Relaxed crystal structures

Pb3MgI8 (R-3m), relaxed in optB86b-vdW:
{"group": "R-3m", "cell": {"a": 4.426, "c": 84.941}, "sites": [["Pb", "3a", 0, 0, 0], ["Pb", "6c", 0, 0, 0.0851], ["Mg", "3b", 0, 0, 0.5], ["I", "6c", 0, 0, 0.1853], ["I", "6c", 0, 0, 0.2715], ["I", "6c", 0, 0, 0.3566], ["I", "6c", 0, 0, 0.4416]]}

MgI2 (P-3m1), relaxed in optB86b-vdW:
{"group": "P-3m1", "cell": {"a": 4.158, "c": 6.854}, "sites": [["Mg", "1a", 0, 0, 0], ["I", "2d", "1/3", "2/3", 0.245]]}

MgPtI6 (R-3), relaxed in optB86b-vdW:
{"group": "R-3", "cell": {"a": 6.95, "c": 19.127}, "sites": [["Pt", "3a", 0, 0, 0], ["Mg", "3b", 0, 0, 0.5], ["I", "18f", 0.3276, 0.3138, 0.0811]]}

MgPtI6 (P312), relaxed in optB86b-vdW:
{"group": "P312", "cell": {"a": 6.993, "c": 6.855}, "sites": [["Pt", "1a", 0, 0, 0], ["Mg", "1c", "1/3", "2/3", 0], ["I", "6l", 0.3116, 0.3137, 0.2328]]}

MgPdI6 (P312), relaxed in optB86b-vdW:
{"group": "P312", "cell": {"a": 6.952, "c": 6.839}, "sites": [["Pd", "1a", 0, 0, 0], ["Mg", "1c", "1/3", "2/3", 0], ["I", "6l", 0.3141, 0.3155, 0.2353]]}

PbPtI6 (P312), relaxed in optB86b-vdW:
{"group": "P312", "cell": {"a": 7.418, "c": 6.902}, "sites": [["Pt", "1a", 0, 0, 0], ["Pb", "1c", "1/3", "2/3", 0], ["I", "6l", 0.3012, 0.2818, 0.2371]]}

MgSeI6 (P312), relaxed in optB86b-vdW:
{"group": "P312", "cell": {"a": 7.086, "c": 6.841}, "sites": [["Se", "1a", 0, 0, 0], ["Mg", "1c", "1/3", "2/3", 0], ["I", "6l", 0.3229, 0.3277, 0.2437]]}

MgPtI6 (P-31m), relaxed in optB86b-vdW:
{"group": "P-31m", "cell": {"a": 6.947, "c": 6.961}, "sites": [["Pt", "1a", 0, 0, 0], ["Mg", "1b", 0, 0, 0.5], ["I", "6k", 0.316, 0, 0.2288]]}

PbI4 (I-42m), relaxed in optB86b-vdW:
{"group": "I-42m", "cell": {"a": 6.037, "c": 12.05}, "sites": [["Pb", "2a", 0, 0, 0], ["I", "8i", 0.2652, 0.2652, 0.141]]}

PbPtI6 (R-3), relaxed in optB86b-vdW:
{"group": "R-3", "cell": {"a": 7.101, "c": 20.278}, "sites": [["Pt", "3a", 0, 0, 0], ["Pb", "3b", 0, 0, 0.5], ["I", "18f", 0.3329, 0.2876, 0.0761]]}

MgPtI6 (P-31m), relaxed in r2SCAN+rVV10:
{"group": "P-31m", "cell": {"a": 6.995, "c": 6.944}, "sites": [["Pt", "1a", 0, 0, 0], ["Mg", "1b", 0, 0, 0.5], ["I", "6k", 0.3122, 0, 0.2284]]}
